Relaxed structures: W(110) on LaScO3(010) (orthorhombic perovskite structure)

The metal film is strained to fit the substrate, and the learned potential PET-MAD placed it. DFT then relaxed the substrate's upper half and the film's two nearest planes, with the rest of the film rigid.

The substrate's slab alone (16 La, 48 O and 16 Sc atoms), relaxed in r2SCAN+rVV10:
80
Lattice="5.6646 5.7757 0 -5.6646 5.7757 0 0 0 35.8805" pbc="T T F"
Sc 2.74 2.979 5.5
Sc 2.74 8.755 5.5
O 1.393 1.767 5.837
O 1.393 7.543 5.837
O -3.883 4.508 5.894
O 1.782 4.508 5.894
O -2.118 2.675 7.278
O -2.118 8.45 7.278
La 0.179 3.242 7.424
La -2.969 6.034 7.429
La 2.696 6.034 7.429
La 0.179 9.017 7.424
O -0.705 5.476 7.501
O 4.959 5.476 7.501
O 1.191 1.709 8.992
O -4.006 4.567 9.017
O 1.659 4.567 9.017
O 1.191 7.485 8.992
Sc -0.055 5.791 9.402
Sc 5.61 5.791 9.402
Sc -2.798 2.889 9.463
Sc -2.798 8.665 9.463
O -1.174 4.072 9.923
O -1.674 6.984 9.883
O 3.99 6.984 9.883
O -1.174 9.847 9.923
O 2.289 3.058 11.447
O 2.289 8.834 11.447
La -0.055 2.636 11.471
La -2.785 5.53 11.47
La 2.88 5.53 11.47
O -5.114 5.961 11.461
O 0.55 5.961 11.461
La -0.055 8.411 11.471
O -1.158 4.068 13.063
O -1.675 6.956 13.063
O 3.99 6.956 13.063
O -1.158 9.844 13.063
Sc 0 0 13.481
Sc -2.832 2.888 13.481
Sc 2.832 2.888 13.481
Sc 0 5.776 13.481
O 1.158 1.707 13.914
O -3.998 4.592 13.885
O 1.673 4.591 13.893
O 1.162 7.477 13.906
O -2.298 2.739 15.492
La 0.047 3.128 15.508
O -0.544 5.586 15.508
O 5.113 5.611 15.515
La -2.885 6.011 15.489
La 2.75 6.048 15.491
O -2.251 8.465 15.49
La 0.08 8.916 15.507
O 1.179 1.681 17.15
O -4.002 4.627 17.074
O 1.652 4.565 17.077
O 1.172 7.433 17.089
Sc -0.025 5.78 17.508
Sc 5.648 5.783 17.487
Sc -2.785 8.633 17.516
Sc 2.8 8.669 17.565
O 4.005 6.968 17.868
O -1.084 9.823 17.943
O -1.175 4.09 17.959
O -1.694 6.899 17.95
La 2.889 5.488 19.377
La 0.105 2.733 19.457
O 2.369 3.132 19.464
La -2.873 5.482 19.525
O 2.158 8.955 19.461
O 0.603 5.891 19.636
La -0.117 8.376 19.671
O -5.278 6.07 19.841
O -1.596 6.421 21.17
O -0.317 3.695 21.439
Sc 0.018 5.522 21.521
O 3.456 5.933 21.499
O -0.148 9.521 21.592
Sc 5.295 5.578 21.673

The substrate's slab alone (16 La, 48 O and 16 Sc atoms), relaxed in r2SCAN+rVV10:
80
Lattice="5.6646 5.7757 0 -5.6646 5.7757 0 0 0 35.8805" pbc="T T F"
Sc 2.74 2.979 5.5
Sc 2.74 8.755 5.5
O 1.393 1.767 5.837
O 1.393 7.543 5.837
O -3.883 4.508 5.894
O 1.782 4.508 5.894
O -2.118 2.675 7.278
O -2.118 8.45 7.278
La 0.179 3.242 7.424
La -2.969 6.034 7.429
La 2.696 6.034 7.429
La 0.179 9.017 7.424
O -0.705 5.476 7.501
O 4.959 5.476 7.501
O 1.191 1.709 8.992
O -4.006 4.567 9.017
O 1.659 4.567 9.017
O 1.191 7.485 8.992
Sc -0.055 5.791 9.402
Sc 5.61 5.791 9.402
Sc -2.798 2.889 9.463
Sc -2.798 8.665 9.463
O -1.174 4.072 9.923
O -1.674 6.984 9.883
O 3.99 6.984 9.883
O -1.174 9.847 9.923
O 2.289 3.058 11.447
O 2.289 8.834 11.447
La -0.055 2.636 11.471
La -2.785 5.53 11.47
La 2.88 5.53 11.47
O -5.114 5.961 11.461
O 0.55 5.961 11.461
La -0.055 8.411 11.471
O -1.158 4.068 13.063
O -1.675 6.956 13.063
O 3.99 6.956 13.063
O -1.158 9.844 13.063
Sc 0 0 13.481
Sc -2.832 2.888 13.481
Sc 2.832 2.888 13.481
Sc 0 5.776 13.481
O 1.153 1.713 13.89
O -3.986 4.601 13.873
O 1.678 4.601 13.873
O 1.153 7.489 13.89
O -2.284 2.701 15.498
La 0.045 3.132 15.487
O -0.543 5.603 15.512
O 5.122 5.603 15.512
La -2.887 6.025 15.483
La 2.777 6.025 15.483
O -2.284 8.477 15.498
La 0.045 8.907 15.487
O -4.008 4.589 17.029
O 1.657 4.589 17.029
O 1.157 1.677 17.072
O 1.157 7.453 17.072
Sc -5.63 5.772 17.495
Sc 0.034 5.772 17.495
Sc 2.776 2.871 17.555
Sc 2.776 8.647 17.555
O -1.175 4.096 17.941
O -1.175 9.871 17.941
O -1.641 6.953 17.966
O 4.023 6.953 17.966
La -0.139 2.628 19.528
O 2.125 3.187 19.455
La -2.653 5.421 19.533
La 3.012 5.421 19.533
La -0.139 8.404 19.528
O 2.125 8.962 19.455
O -4.951 5.987 19.677
O 0.714 5.987 19.677
O -1.052 4.155 21.062
O -1.438 6.895 21.12
O 4.227 6.895 21.12
O -1.052 9.931 21.062
Sc -0.092 5.682 21.456
Sc 5.573 5.682 21.456

The strained film alone (36 W atoms), relaxed in r2SCAN+rVV10:
36
Lattice="5.6646 5.7757 0 -5.6646 5.7757 0 0 0 35.8805" pbc="T T F"
W -0.8 2.796 23.802
W 2.347 3.438 23.802
W -2.688 4.721 23.802
W 0.459 5.363 23.802
W 3.606 6.005 23.802
W -4.576 6.647 23.802
W -1.429 7.288 23.802
W 1.718 7.93 23.802
W -0.17 9.855 23.802
W -0.493 0.548 25.93
W -2.381 2.474 25.93
W 0.766 3.115 25.93
W -4.269 4.399 25.93
W -1.122 5.041 25.93
W 2.025 5.682 25.93
W -3.01 6.966 25.93
W 0.137 7.608 25.93
W -1.751 9.533 25.93
W -0.811 2.798 28.146
W 2.336 3.44 28.146
W -2.7 4.723 28.146
W 0.447 5.365 28.146
W 3.594 6.007 28.146
W -4.588 6.649 28.146
W -1.441 7.29 28.146
W 1.706 7.932 28.146
W -0.182 9.857 28.146
W -0.497 0.552 30.381
W -2.385 2.477 30.381
W 0.762 3.119 30.381
W -4.273 4.403 30.381
W -1.126 5.044 30.381
W 2.021 5.686 30.381
W -3.014 6.97 30.381
W 0.133 7.611 30.381
W -1.755 9.537 30.381
